Relaxed structures from a DFT study of the etch step (*O)SiF3 + HCl(g) → *OH + SiClF3(g) (HCl breaking the last Si-O back bond) on α-cristobalite SiO2(101) with 4.9 single silanols per nm²

They can include metastable forms, forms that only their symmetry keeps from distorting, and reference structures, such as a clean host or a free molecule. Many lattices were held, and may come from another functional. Learned potentials proposed many of the starting structures, and made any amorphous part.

A slab (1 Cl, 3 F, 16 H, 64 O and 33 Si atoms), relaxed in r2SCAN+rVV10 with the first 40 atoms held:
117
Lattice="12.8567 0 0 -2.0524 12.6918 0 0 0 25" pbc="T T F"
H 7.08 2.814 6
H 3.353 5.987 6
H -0.375 9.16 6
H 8.755 12.333 6
H 1.73 0.184 6.474
H 10.859 3.357 6.474
H 7.132 6.53 6.474
H 3.405 9.703 6.474
O 5.86 1.102 7.332
O 2.133 4.275 7.332
O 11.262 7.448 7.332
O 7.535 10.621 7.332
Si 6.589 2.542 7.355
Si 2.862 5.715 7.355
Si -0.866 8.888 7.355
Si 8.264 12.061 7.355
Si 2.254 0.295 7.843
O 9.267 0.518 7.774
Si 11.383 3.467 7.843
O 5.539 3.691 7.774
Si 7.656 6.64 7.843
O 1.812 6.864 7.774
Si 3.929 9.813 7.843
O 10.941 10.037 7.774
O 0 2.816 7.898
O 9.129 5.989 7.898
O 5.402 9.162 7.898
O 1.675 12.335 7.898
Si 5.232 0.017 8.345
O 2.383 1.84 8.29
Si 1.505 3.19 8.345
O 11.512 5.013 8.29
Si 10.634 6.363 8.345
O 7.785 8.186 8.29
Si 6.907 9.536 8.345
O 4.058 11.358 8.29
O 7.806 2.577 8.414
O 4.078 5.75 8.414
O 0.351 8.923 8.414
O 9.481 12.096 8.414
Si 9.11 1.723 8.846
O 10.41 2.68 8.865
Si 5.378 4.891 8.853
O 6.679 5.85 8.866
Si 1.65 8.064 8.854
O 2.954 9.02 8.868
Si 10.777 11.237 8.852
O -0.773 12.188 8.868
O 5.257 0.639 9.835
O 1.54 3.829 9.825
O 10.676 7.016 9.816
O 6.891 10.174 9.833
O 8.943 1.147 10.345
O 5.194 4.308 10.349
O 1.455 7.477 10.347
O 10.535 10.662 10.341
O 0.154 2.111 11.234
O 9.211 5.333 11.19
Si 4.603 0.389 11.287
Si 0.893 3.553 11.273
Si 10.001 6.746 11.25
O 5.496 8.505 11.3
Si 6.28 9.925 11.304
O 1.768 11.666 11.268
O 3.587 1.595 11.632
O -0.156 4.731 11.618
O 8.977 7.943 11.592
O 5.262 11.114 11.713
Si 9.457 1.379 11.863
Si 5.691 4.5 11.88
Si 1.931 7.663 11.884
Si 11.075 10.82 11.86
O -0.311 10.174 11.976
O 10.917 0.747 12.111
O 7.17 3.896 12.104
O 3.408 7.044 12.11
O 9.578 2.944 12.236
Si 8.711 4.302 12.344
O 5.803 6.067 12.262
O 2.059 9.223 12.279
O -1.639 12.375 12.276
O 5.78 0.427 12.402
Si 12.471 1.082 12.375
O 2.056 3.596 12.398
O 11.158 6.744 12.38
Si 4.946 7.426 12.377
O 7.471 9.95 12.392
Si 1.205 10.594 12.351
Si -0.386 5.872 12.749
O 8.394 0.623 12.813
Si 3.371 2.729 12.772
O 4.656 3.71 12.838
O 0.891 6.861 12.829
Si 8.769 9.055 12.753
O 10.059 10.027 12.841
Si 5.08 12.317 12.773
O -0.163 1.771 13.834
O 8.925 5.009 13.798
O 1.343 11.294 13.805
O 5.092 8.054 13.884
H 0.736 1.708 14.192
O 3.014 2.049 14.204
H 9.82 4.944 14.163
O -0.752 5.171 14.172
H 5.989 8.207 14.218
O 8.4 8.324 14.158
H 8.72 7.423 14.29
O 4.903 11.721 14.278
H -0.362 4.308 14.354
H 3.521 1.286 14.506
H 1.691 10.741 14.521
H 3.798 8.69 14.879
Cl 2.836 9.074 15.69
Si 4.558 12.338 15.711
F 3.016 12.637 15.837
F 7.35 1.013 15.93
F 4.984 11.358 16.849

A slab (1 Cl, 3 F, 16 H, 64 O and 33 Si atoms), relaxed in r2SCAN+rVV10 with the first 40 atoms held:
117
Lattice="12.8567 0 0 -2.0524 12.6918 0 0 0 25" pbc="T T F"
H 7.08 2.814 6
H 3.353 5.987 6
H -0.375 9.16 6
H 8.755 12.333 6
H 1.73 0.184 6.474
H 10.859 3.357 6.474
H 7.132 6.53 6.474
H 3.405 9.703 6.474
O 5.86 1.102 7.332
O 2.133 4.275 7.332
O 11.262 7.448 7.332
O 7.535 10.621 7.332
Si 6.589 2.542 7.355
Si 2.862 5.715 7.355
Si -0.866 8.888 7.355
Si 8.264 12.061 7.355
Si 2.254 0.295 7.843
O 9.267 0.518 7.774
Si 11.383 3.467 7.843
O 5.539 3.691 7.774
Si 7.656 6.64 7.843
O 1.812 6.864 7.774
Si 3.929 9.813 7.843
O 10.941 10.037 7.774
O 0 2.816 7.898
O 9.129 5.989 7.898
O 5.402 9.162 7.898
O 1.675 12.335 7.898
Si 5.232 0.017 8.345
O 2.383 1.84 8.29
Si 1.505 3.19 8.345
O 11.512 5.013 8.29
Si 10.634 6.363 8.345
O 7.785 8.186 8.29
Si 6.907 9.536 8.345
O 4.058 11.358 8.29
O 7.806 2.577 8.414
O 4.078 5.75 8.414
O 0.351 8.923 8.414
O 9.481 12.096 8.414
Si 1.645 8.064 8.849
Si 10.777 11.237 8.848
Si 9.109 1.721 8.852
O 10.41 2.675 8.867
Si 5.378 4.895 8.861
O 6.684 5.847 8.865
O 2.955 9.014 8.869
O -0.772 12.188 8.867
O 5.248 0.633 9.839
O 1.554 3.825 9.826
O 10.667 7.001 9.823
O 6.95 10.158 9.835
O 1.397 7.482 10.334
O 10.534 10.654 10.329
O 8.933 1.148 10.356
O 5.188 4.373 10.381
O 0.176 2.079 11.209
O 9.281 5.262 11.216
O 5.551 8.423 11.223
O 1.784 11.607 11.241
Si 4.603 0.337 11.288
Si 0.914 3.52 11.272
Si 10.028 6.702 11.27
Si 6.341 9.836 11.288
O -0.142 4.687 11.63
O 8.982 7.873 11.639
O 3.607 1.532 11.695
O 5.28 11.005 11.668
Si 11.084 10.801 11.843
Si 9.464 1.327 11.878
Si 5.676 4.525 11.923
Si 1.918 7.626 11.856
O -0.309 10.132 11.944
O 3.4 6.993 11.97
O 10.94 0.728 12.087
O 7.164 3.936 12.103
O 9.516 2.874 12.322
Si 4.902 7.445 12.338
O 2.057 9.175 12.303
Si 1.201 10.549 12.332
O -1.608 12.354 12.26
O 5.81 0.324 12.38
Si 12.497 1.058 12.357
O 2.074 3.545 12.397
Si 8.713 4.274 12.377
O 5.743 6.07 12.422
O 11.203 6.719 12.378
O 7.484 9.851 12.421
Si 5.108 12.224 12.7
O 8.449 0.461 12.809
Si 3.384 2.691 12.812
Si -0.363 5.828 12.761
O 0.927 6.807 12.834
Si 8.819 8.999 12.801
O 10.065 10.028 12.822
O 4.666 3.675 12.852
O 4.97 8.351 13.703
O -0.145 1.754 13.813
O 8.902 5.005 13.82
O 1.333 11.293 13.759
H 4.775 10.389 14.094
H 0.741 1.672 14.196
H 9.794 4.987 14.196
O -0.726 5.131 14.184
O 4.837 11.371 14.169
O 3.018 2.062 14.258
H 8.552 7.36 14.29
O 8.673 8.316 14.254
H -0.369 4.251 14.354
H 4.621 8.01 14.533
H 1.556 10.795 14.558
H 3.606 1.428 14.691
F 6.714 0.81 14.963
Si 4.094 12.132 15.645
F 4.679 0.068 15.831
Cl 3.286 10.132 16.028
F 5.039 12.115 16.907

A slab (1 Cl, 3 F, 16 H, 64 O and 33 Si atoms), relaxed in r2SCAN+rVV10 with the first 40 atoms held:
117
Lattice="12.8567 0 0 -2.0524 12.6918 0 0 0 25" pbc="T T F"
H 7.08 2.814 6
H 3.353 5.987 6
H -0.375 9.16 6
H 8.755 12.333 6
H 1.73 0.184 6.474
H 10.859 3.357 6.474
H 7.132 6.53 6.474
H 3.405 9.703 6.474
O 5.86 1.102 7.332
O 2.133 4.275 7.332
O 11.262 7.448 7.332
O 7.535 10.621 7.332
Si 6.589 2.542 7.355
Si 2.862 5.715 7.355
Si -0.866 8.888 7.355
Si 8.264 12.061 7.355
Si 2.254 0.295 7.843
O 9.267 0.518 7.774
Si 11.383 3.467 7.843
O 5.539 3.691 7.774
Si 7.656 6.64 7.843
O 1.812 6.864 7.774
Si 3.929 9.813 7.843
O 10.941 10.037 7.774
O 0 2.816 7.898
O 9.129 5.989 7.898
O 5.402 9.162 7.898
O 1.675 12.335 7.898
Si 5.232 0.017 8.345
O 2.383 1.84 8.29
Si 1.505 3.19 8.345
O 11.512 5.013 8.29
Si 10.634 6.363 8.345
O 7.785 8.186 8.29
Si 6.907 9.536 8.345
O 4.058 11.358 8.29
O 7.806 2.577 8.414
O 4.078 5.75 8.414
O 0.351 8.923 8.414
O 9.481 12.096 8.414
Si 9.107 1.721 8.852
O 10.409 2.677 8.866
Si 5.378 4.893 8.855
O 6.681 5.848 8.866
Si 1.651 8.065 8.855
O 2.954 9.021 8.866
Si 10.779 11.238 8.853
O -0.773 12.192 8.867
O 5.243 0.652 9.829
O 1.525 3.835 9.821
O 10.656 7.001 9.825
O 6.922 10.176 9.825
O 10.569 10.665 10.349
O 8.919 1.149 10.351
O 5.185 4.323 10.356
O 1.459 7.495 10.356
O 0.086 2.15 11.229
O 9.198 5.326 11.229
O 5.465 8.497 11.226
Si 4.574 0.4 11.273
Si 0.851 3.579 11.258
Si 9.977 6.747 11.26
Si 6.245 9.918 11.262
O 1.741 11.672 11.251
O 3.556 1.607 11.617
O -0.18 4.776 11.592
O 8.952 7.95 11.591
O 5.219 11.116 11.607
Si 9.393 1.353 11.888
Si 5.654 4.525 11.896
Si 1.921 7.695 11.897
Si 11.046 10.859 11.885
O 10.868 0.754 12.138
O 7.128 3.921 12.14
O 3.395 7.091 12.149
O -0.34 10.238 12.104
O 9.498 2.916 12.283
O 5.766 6.089 12.288
O 2.033 9.257 12.292
O -1.681 12.422 12.277
O 5.74 0.421 12.396
Si 12.417 1.121 12.377
O 2.013 3.614 12.384
Si 8.673 4.299 12.38
O 11.133 6.769 12.393
Si 4.941 7.474 12.38
O 7.404 9.938 12.393
Si 1.196 10.635 12.382
Si -0.405 5.898 12.742
Si 8.725 9.07 12.743
Si 5.015 12.254 12.744
O 8.347 0.544 12.817
Si 3.326 2.743 12.752
O 4.606 3.728 12.837
O 0.868 6.891 12.83
O 9.995 10.069 12.83
O -0.205 1.824 13.831
O 8.902 5.007 13.833
O 5.173 8.189 13.83
O 1.351 11.326 13.845
H 0.703 1.782 14.168
O 2.95 2.06 14.18
H 9.809 4.968 14.171
O -0.759 5.169 14.156
H 6.079 8.148 14.172
O 8.379 8.338 14.157
H 2.231 11.333 14.243
O 4.702 11.556 14.184
H -0.396 4.288 14.306
H 8.709 7.44 14.282
H 5.017 10.652 14.314
H 3.377 1.233 14.435
F 6.703 1.859 14.907
F 4.787 0.433 15.781
Si 6.029 1.305 16.206
F 5.477 2.517 17.028
Cl 7.306 0.247 17.308

A slab (1 Cl, 3 F, 16 H, 64 O and 33 Si atoms), relaxed in r2SCAN+rVV10 with the first 40 atoms held:
117
Lattice="12.8567 0 0 -2.0524 12.6918 0 0 0 25" pbc="T T F"
H 7.08 2.814 6
H 3.353 5.987 6
H -0.375 9.16 6
H 8.755 12.333 6
H 1.73 0.184 6.474
H 10.859 3.357 6.474
H 7.132 6.53 6.474
H 3.405 9.703 6.474
O 5.86 1.102 7.332
O 2.133 4.275 7.332
O 11.262 7.448 7.332
O 7.535 10.621 7.332
Si 6.589 2.542 7.355
Si 2.862 5.715 7.355
Si -0.866 8.888 7.355
Si 8.264 12.061 7.355
Si 2.254 0.295 7.843
O 9.267 0.518 7.774
Si 11.383 3.467 7.843
O 5.539 3.691 7.774
Si 7.656 6.64 7.843
O 1.812 6.864 7.774
Si 3.929 9.813 7.843
O 10.941 10.037 7.774
O 0 2.816 7.898
O 9.129 5.989 7.898
O 5.402 9.162 7.898
O 1.675 12.335 7.898
Si 5.232 0.017 8.345
O 2.383 1.84 8.29
Si 1.505 3.19 8.345
O 11.512 5.013 8.29
Si 10.634 6.363 8.345
O 7.785 8.186 8.29
Si 6.907 9.536 8.345
O 4.058 11.358 8.29
O 7.806 2.577 8.414
O 4.078 5.75 8.414
O 0.351 8.923 8.414
O 9.481 12.096 8.414
Si 9.11 1.723 8.846
O 10.409 2.679 8.863
Si 5.378 4.892 8.854
O 6.679 5.851 8.865
Si 1.649 8.065 8.852
O 2.956 9.018 8.868
Si 10.778 11.237 8.852
O -0.772 12.189 8.866
O 5.264 0.628 9.84
O 1.535 3.836 9.821
O 10.668 7.018 9.815
O 6.903 10.156 9.839
O 8.942 1.147 10.343
O 1.434 7.486 10.345
O 10.547 10.667 10.344
O 5.193 4.31 10.351
O 0.121 2.137 11.229
O 9.166 5.373 11.199
Si 9.978 6.774 11.247
Si 4.594 0.39 11.287
Si 0.874 3.572 11.265
O 5.461 8.536 11.329
Si 6.266 9.942 11.304
O 1.735 11.679 11.272
O 3.589 1.614 11.602
O -0.166 4.76 11.602
O 8.972 7.99 11.577
O 5.269 11.167 11.652
Si 9.441 1.405 11.862
Si 5.673 4.515 11.886
Si 1.907 7.674 11.881
Si 11.063 10.848 11.87
O -0.328 10.198 12.026
O 10.895 0.766 12.13
O 7.151 3.915 12.13
O 3.379 7.042 12.089
O 9.567 2.975 12.209
Si 8.694 4.326 12.349
O 5.778 6.086 12.258
O 2.043 9.234 12.282
O -1.648 12.409 12.265
O 5.746 0.404 12.429
Si 12.451 1.109 12.376
O 2.04 3.607 12.388
O 11.132 6.758 12.38
Si 4.909 7.436 12.384
O 7.436 9.961 12.42
Si 1.196 10.609 12.369
Si 3.353 2.735 12.75
Si -0.41 5.888 12.743
O 8.358 0.672 12.809
O 4.629 3.727 12.838
O 0.863 6.883 12.83
Si 8.755 9.08 12.76
O 10.026 10.078 12.844
Si 5.073 12.33 12.759
O -0.174 1.804 13.831
O 8.925 5.016 13.807
O 1.375 11.308 13.824
O 4.996 8.037 13.902
H 0.727 1.748 14.183
O 2.996 2.013 14.164
H 9.828 4.962 14.156
O -0.779 5.17 14.157
O 8.427 8.335 14.163
O 4.953 11.668 14.236
H -0.386 4.309 14.342
H 8.743 7.432 14.284
H 5.858 8.265 14.281
H 3.413 1.163 14.353
H 1.762 10.747 14.517
H 3.735 8.663 14.904
Si 5.762 11.42 15.588
F 7.093 12.246 15.625
Cl 2.835 9.127 15.748
F 6.145 9.9 15.721
F 4.892 11.82 16.824

A slab (1 Cl, 3 F, 16 H, 64 O and 33 Si atoms), relaxed in r2SCAN+rVV10 with the first 40 atoms held:
117
Lattice="12.8567 0 0 -2.0524 12.6918 0 0 0 25" pbc="T T F"
H 7.08 2.814 6
H 3.353 5.987 6
H -0.375 9.16 6
H 8.755 12.333 6
H 1.73 0.184 6.474
H 10.859 3.357 6.474
H 7.132 6.53 6.474
H 3.405 9.703 6.474
O 5.86 1.102 7.332
O 2.133 4.275 7.332
O 11.262 7.448 7.332
O 7.535 10.621 7.332
Si 6.589 2.542 7.355
Si 2.862 5.715 7.355
Si -0.866 8.888 7.355
Si 8.264 12.061 7.355
Si 2.254 0.295 7.843
O 9.267 0.518 7.774
Si 11.383 3.467 7.843
O 5.539 3.691 7.774
Si 7.656 6.64 7.843
O 1.812 6.864 7.774
Si 3.929 9.813 7.843
O 10.941 10.037 7.774
O 0 2.816 7.898
O 9.129 5.989 7.898
O 5.402 9.162 7.898
O 1.675 12.335 7.898
Si 5.232 0.017 8.345
O 2.383 1.84 8.29
Si 1.505 3.19 8.345
O 11.512 5.013 8.29
Si 10.634 6.363 8.345
O 7.785 8.186 8.29
Si 6.907 9.536 8.345
O 4.058 11.358 8.29
O 7.806 2.577 8.414
O 4.078 5.75 8.414
O 0.351 8.923 8.414
O 9.481 12.096 8.414
Si 9.109 1.723 8.847
O 10.409 2.679 8.864
Si 5.378 4.891 8.853
O 6.679 5.85 8.865
Si 1.65 8.064 8.853
O 2.955 9.02 8.868
Si 10.777 11.237 8.852
O -0.773 12.188 8.867
O 5.259 0.641 9.833
O 1.54 3.833 9.823
O 10.672 7.014 9.817
O 6.89 10.172 9.834
O 8.942 1.149 10.347
O 5.191 4.306 10.349
O 1.456 7.48 10.347
O 10.536 10.664 10.343
O 0.141 2.123 11.231
O 9.193 5.344 11.194
Si 4.597 0.396 11.281
Si 0.885 3.562 11.268
Si 9.992 6.753 11.25
O 5.486 8.514 11.306
Si 6.272 9.932 11.303
O 1.754 11.676 11.264
O 3.582 1.605 11.615
O -0.16 4.747 11.606
O 8.974 7.957 11.587
O 5.257 11.127 11.701
Si 9.449 1.388 11.867
Si 5.681 4.502 11.882
Si 1.923 7.673 11.887
Si 11.067 10.831 11.864
O -0.319 10.187 11.992
O 10.908 0.756 12.122
O 7.16 3.901 12.113
O 3.398 7.055 12.121
O 9.569 2.954 12.237
Si 8.701 4.31 12.349
O 5.791 6.071 12.259
O 2.051 9.235 12.277
O -1.646 12.388 12.273
O 5.768 0.43 12.403
Si 12.463 1.095 12.376
O 2.047 3.604 12.394
O 11.146 6.748 12.382
Si 4.938 7.431 12.381
O 7.461 9.957 12.394
Si 1.2 10.606 12.353
Si -0.395 5.878 12.746
O 8.381 0.632 12.814
Si 3.359 2.73 12.763
O 4.643 3.714 12.839
O 0.877 6.875 12.828
Si 8.761 9.064 12.753
O 10.047 10.041 12.843
Si 5.071 12.322 12.769
O -0.164 1.788 13.832
O 8.916 5.019 13.801
O 1.351 11.312 13.805
O 5.094 8.053 13.89
H 0.737 1.735 14.184
O 3 2.028 14.184
H 9.811 4.955 14.168
O -0.756 5.164 14.163
H 5.993 8.205 14.22
O 8.391 8.328 14.155
H -0.377 4.293 14.335
H 8.715 7.427 14.286
O 4.898 11.707 14.266
H 3.463 1.22 14.439
H 1.715 10.764 14.517
H 3.813 8.676 14.882
Cl 2.839 9.063 15.678
Si 4.596 12.277 15.728
F 7.354 0.969 15.947
F 3.053 12.517 15.93
F 5.105 11.28 16.817

A slab (1 Cl, 3 F, 16 H, 64 O and 33 Si atoms), relaxed in r2SCAN+rVV10 with the first 40 atoms held:
117
Lattice="12.8567 0 0 -2.0524 12.6918 0 0 0 25" pbc="T T F"
H 7.08 2.814 6
H 3.353 5.987 6
H -0.375 9.16 6
H 8.755 12.333 6
H 1.73 0.184 6.474
H 10.859 3.357 6.474
H 7.132 6.53 6.474
H 3.405 9.703 6.474
O 5.86 1.102 7.332
O 2.133 4.275 7.332
O 11.262 7.448 7.332
O 7.535 10.621 7.332
Si 6.589 2.542 7.355
Si 2.862 5.715 7.355
Si -0.866 8.888 7.355
Si 8.264 12.061 7.355
Si 2.254 0.295 7.843
O 9.267 0.518 7.774
Si 11.383 3.467 7.843
O 5.539 3.691 7.774
Si 7.656 6.64 7.843
O 1.812 6.864 7.774
Si 3.929 9.813 7.843
O 10.941 10.037 7.774
O 0 2.816 7.898
O 9.129 5.989 7.898
O 5.402 9.162 7.898
O 1.675 12.335 7.898
Si 5.232 0.017 8.345
O 2.383 1.84 8.29
Si 1.505 3.19 8.345
O 11.512 5.013 8.29
Si 10.634 6.363 8.345
O 7.785 8.186 8.29
Si 6.907 9.536 8.345
O 4.058 11.358 8.29
O 7.806 2.577 8.414
O 4.078 5.75 8.414
O 0.351 8.923 8.414
O 9.481 12.096 8.414
Si 9.11 1.723 8.846
O 10.409 2.679 8.864
Si 5.378 4.892 8.853
O 6.679 5.85 8.865
Si 1.65 8.064 8.853
O 2.954 9.021 8.867
Si 10.777 11.237 8.854
O -0.773 12.189 8.866
O 5.26 0.628 9.84
O 1.534 3.837 9.821
O 10.667 7.018 9.816
O 6.895 10.172 9.831
O 8.94 1.153 10.346
O 5.19 4.309 10.349
O 1.458 7.476 10.346
O 10.545 10.668 10.348
O 0.123 2.142 11.234
O 9.165 5.375 11.198
Si 9.976 6.777 11.247
Si 4.585 0.404 11.286
Si 0.871 3.579 11.265
O 5.443 8.545 11.3
Si 6.25 9.951 11.29
O 1.708 11.705 11.283
O 3.593 1.64 11.597
O -0.171 4.768 11.597
O 8.968 7.992 11.574
O 5.252 11.174 11.646
Si 9.438 1.411 11.865
Si 5.671 4.525 11.883
Si 1.913 7.683 11.888
Si 11.049 10.847 11.878
O -0.341 10.202 12.044
O 10.892 0.776 12.136
O 7.146 3.919 12.128
O 3.386 7.069 12.144
O 9.559 2.979 12.22
O 5.785 6.098 12.239
O 2.038 9.251 12.255
O -1.661 12.408 12.273
O 5.738 0.414 12.428
Si 12.449 1.115 12.381
O 2.034 3.622 12.39
Si 8.688 4.333 12.35
O 11.127 6.763 12.382
Si 4.928 7.454 12.385
O 7.424 9.965 12.396
Si 1.186 10.618 12.371
Si 3.351 2.754 12.75
Si -0.411 5.895 12.741
O 8.359 0.669 12.812
O 4.624 3.75 12.842
O 0.859 6.894 12.825
Si 8.732 9.084 12.753
O 10.01 10.072 12.849
Si 5.063 12.334 12.755
O -0.175 1.81 13.836
O 8.913 5.03 13.806
O 1.382 11.299 13.833
O 5.108 8.07 13.892
O 8.366 8.318 14.141
H 0.729 1.763 14.182
O 2.994 2.025 14.161
H 9.81 4.964 14.167
O -0.773 5.175 14.155
H 6.016 8.168 14.22
O 4.961 11.68 14.241
H 3.412 1.175 14.345
H -0.385 4.31 14.331
H 8.707 7.422 14.26
H 1.733 10.711 14.522
H 3.713 8.601 14.924
F 7.308 11.093 15.243
Si 5.886 11.682 15.547
Cl 2.643 8.858 15.632
F 8.121 0.44 16.115
F 5.217 10.794 16.648

A slab (1 Cl, 3 F, 16 H, 64 O and 33 Si atoms), relaxed in r2SCAN+rVV10 with the first 40 atoms held:
117
Lattice="12.8567 0 0 -2.0524 12.6918 0 0 0 25" pbc="T T F"
H 7.08 2.814 6
H 3.353 5.987 6
H -0.375 9.16 6
H 8.755 12.333 6
H 1.73 0.184 6.474
H 10.859 3.357 6.474
H 7.132 6.53 6.474
H 3.405 9.703 6.474
O 5.86 1.102 7.332
O 2.133 4.275 7.332
O 11.262 7.448 7.332
O 7.535 10.621 7.332
Si 6.589 2.542 7.355
Si 2.862 5.715 7.355
Si -0.866 8.888 7.355
Si 8.264 12.061 7.355
Si 2.254 0.295 7.843
O 9.267 0.518 7.774
Si 11.383 3.467 7.843
O 5.539 3.691 7.774
Si 7.656 6.64 7.843
O 1.812 6.864 7.774
Si 3.929 9.813 7.843
O 10.941 10.037 7.774
O 0 2.816 7.898
O 9.129 5.989 7.898
O 5.402 9.162 7.898
O 1.675 12.335 7.898
Si 5.232 0.017 8.345
O 2.383 1.84 8.29
Si 1.505 3.19 8.345
O 11.512 5.013 8.29
Si 10.634 6.363 8.345
O 7.785 8.186 8.29
Si 6.907 9.536 8.345
O 4.058 11.358 8.29
O 7.806 2.577 8.414
O 4.078 5.75 8.414
O 0.351 8.923 8.414
O 9.481 12.096 8.414
Si 9.108 1.72 8.847
Si 10.777 11.24 8.846
O 10.409 2.675 8.865
Si 5.378 4.892 8.853
O 6.68 5.848 8.866
Si 1.647 8.065 8.851
O 2.953 9.019 8.868
O -0.769 12.188 8.867
O 5.287 0.643 9.831
O 1.557 3.82 9.831
O 10.654 7.009 9.823
O 6.909 10.146 9.844
O 8.931 1.124 10.338
O 5.187 4.305 10.346
O 1.423 7.496 10.346
O 10.537 10.682 10.338
O 0.169 2.081 11.207
Si 4.662 0.359 11.283
Si 0.916 3.517 11.277
O 9.265 5.319 11.255
Si 10.037 6.743 11.29
O 5.534 8.476 11.342
Si 6.333 9.883 11.329
O 1.87 11.61 11.26
O 3.609 1.528 11.64
O -0.123 4.687 11.654
O 9.021 7.932 11.676
O 5.311 11.084 11.717
Si 9.482 1.339 11.845
Si -1.738 10.825 11.838
Si 5.728 4.477 11.865
Si 1.957 7.616 11.868
O -0.264 10.168 11.889
O 10.943 0.682 12.04
O 7.2 3.843 12.033
O 3.438 6.989 11.982
O 9.615 2.9 12.215
Si 12.481 1.053 12.341
O 5.832 6.031 12.285
O 2.089 9.17 12.333
Si 1.244 10.542 12.306
O -1.562 12.378 12.282
O 5.828 0.4 12.407
O 2.08 3.5 12.408
Si 8.732 4.25 12.355
O 11.237 6.74 12.37
Si 4.952 7.38 12.389
O 7.523 9.915 12.413
O 8.442 0.584 12.827
Si 3.425 2.683 12.764
O 4.705 3.663 12.828
Si -0.343 5.843 12.776
O 0.965 6.794 12.835
Si 8.85 9.074 12.824
O 10.127 10.063 12.842
Si 5.128 12.284 12.775
O -0.224 1.761 13.804
O 8.825 4.865 13.848
O 1.354 11.158 13.819
O 5.099 7.913 13.914
H 1.016 12.048 13.979
O 3.148 1.966 14.206
H 9.701 5.054 14.209
O -0.709 5.152 14.2
H 0.625 1.657 14.25
H -0.427 4.24 14.332
H 4.414 8.466 14.303
O 8.731 8.459 14.309
O 4.937 11.673 14.268
H 7.967 7.911 14.515
H 3.889 1.826 14.804
H 0.535 9.823 15.009
Cl -0.245 8.909 15.484
F 3.429 10.005 15.547
Si 4.065 11.446 15.57
F 2.928 12.531 15.709
F 4.945 11.544 16.858

A slab (16 H, 64 O and 32 Si atoms), relaxed in r2SCAN+rVV10 with the first 40 atoms held:
112
Lattice="12.8567 0 0 -2.0524 12.6918 0 0 0 25" pbc="T T F"
H 7.08 2.814 6
H 3.353 5.987 6
H -0.375 9.16 6
H 8.755 12.333 6
H 1.73 0.184 6.474
H 10.859 3.357 6.474
H 7.132 6.53 6.474
H 3.405 9.703 6.474
O 5.86 1.102 7.332
O 2.133 4.275 7.332
O 11.262 7.448 7.332
O 7.535 10.621 7.332
Si 6.589 2.542 7.355
Si 2.862 5.715 7.355
Si -0.866 8.888 7.355
Si 8.264 12.061 7.355
Si 2.254 0.295 7.843
O 9.267 0.518 7.774
Si 11.383 3.467 7.843
O 5.539 3.691 7.774
Si 7.656 6.64 7.843
O 1.812 6.864 7.774
Si 3.929 9.813 7.843
O 10.941 10.037 7.774
O 0 2.816 7.898
O 9.129 5.989 7.898
O 5.402 9.162 7.898
O 1.675 12.335 7.898
Si 5.232 0.017 8.345
O 2.383 1.84 8.29
Si 1.505 3.19 8.345
O 11.512 5.013 8.29
Si 10.634 6.363 8.345
O 7.785 8.186 8.29
Si 6.907 9.536 8.345
O 4.058 11.358 8.29
O 7.806 2.577 8.414
O 4.078 5.75 8.414
O 0.351 8.923 8.414
O 9.481 12.096 8.414
Si 9.105 1.719 8.855
O 10.408 2.675 8.865
Si 5.379 4.893 8.854
O 6.681 5.848 8.866
Si 1.651 8.066 8.853
O 2.954 9.021 8.866
Si 10.781 11.238 8.854
O -0.774 12.194 8.866
O 5.248 0.657 9.825
O 1.522 3.832 9.823
O 10.653 7.005 9.823
O 6.926 10.177 9.824
O 8.911 1.151 10.356
O 5.183 4.325 10.355
O 1.456 7.493 10.352
O 10.586 10.666 10.354
O 0.048 2.175 11.233
O 9.176 5.348 11.231
O 5.445 8.523 11.23
O 1.716 11.698 11.238
Si 4.563 0.419 11.262
Si 0.835 3.592 11.258
Si 9.965 6.764 11.257
Si 6.238 9.937 11.258
O 3.55 1.635 11.586
O -0.18 4.806 11.581
O 8.949 7.977 11.581
O 5.224 11.153 11.578
Si 9.367 1.366 11.897
Si 5.639 4.541 11.896
Si 1.912 7.71 11.893
Si 11.041 10.881 11.895
O 10.839 0.764 12.159
O 7.111 3.938 12.158
O 3.384 7.106 12.154
O -0.344 10.277 12.159
O 9.48 2.933 12.275
O 5.755 6.108 12.273
O 2.027 9.277 12.265
O -1.701 12.448 12.268
O 5.719 0.436 12.396
Si 12.388 1.142 12.381
O 1.991 3.615 12.392
Si 8.659 4.318 12.382
O 11.119 6.785 12.392
Si 4.931 7.491 12.38
O 7.391 9.954 12.394
Si 1.204 10.66 12.383
Si 3.313 2.75 12.74
Si -0.413 5.919 12.738
Si 8.715 9.089 12.739
Si 4.991 12.263 12.739
O 8.309 0.575 12.833
O 4.58 3.752 12.834
O 0.854 6.921 12.831
O 9.982 10.092 12.832
O -0.224 1.841 13.834
O 8.9 5.022 13.834
O 5.168 8.194 13.834
O 1.445 11.35 13.841
O -0.764 5.183 14.148
O 8.368 8.351 14.149
O 4.649 11.522 14.148
H 0.685 1.796 14.167
O 2.956 2.022 14.153
H 9.807 4.973 14.172
H 6.074 8.145 14.172
H 2.351 11.299 14.179
H 3.345 1.156 14.323
H -0.396 4.303 14.297
H 8.725 7.465 14.288
H 5.004 10.635 14.283
